Relaxed structures: Fm-3m Ac(111) on Fd-3m Si(111)

1 cell of Ac(111) on 1 of Si(111), with [1-10] along [10-1]; the film is strained by −4.0% and −4.0% in the plane and +3.7% along its normal. The learned potential PET-MAD placed the film on the substrate, for up to three pairs of terminations. DFT then relaxed up to 6 Å on each side of the interface, with the rest of the substrate held and the rest of the film rigid, and the same atoms of each slab alone.

The interface (Ac4HSi16), relaxed in r2SCAN+rVV10:
21
Lattice="3.8403 0 0 -1.9202 3.3258 0 0 0 50.4" pbc="T T F"
H 0.012 0.006 7.152
Si 0.009 0.004 8.646
Si 1.928 1.111 9.402
Si 1.929 1.112 11.751
Si 0.01 2.22 12.53
Si 0 2.217 14.877
Si 0 0 15.661
Si 0 0 18.012
Si 1.92 1.109 18.796
Si 1.92 1.109 21.148
Si 0 2.217 21.932
Si 0 2.217 24.284
Si 0 0 25.068
Si -0.001 0.003 27.428
Si 1.917 1.111 28.201
Si 1.922 1.116 30.565
Si 0.002 2.226 31.393
Ac 0.032 0.027 33.789
Ac 1.974 1.201 37.004
Ac 0.148 0.104 40.338
Ac 0.13 2.333 43.483

The strained slab of Fm-3m Ac(111) alone (Ac4), relaxed in r2SCAN+rVV10:
4
Lattice="3.8403 0 0 -1.9202 3.3258 0 0 0 23.04" pbc="T T F"
Ac 0.801 2.629 6.699
Ac 2.778 1.478 9.884
Ac 0.721 0.361 13.23
Ac 0.703 2.59 16.375
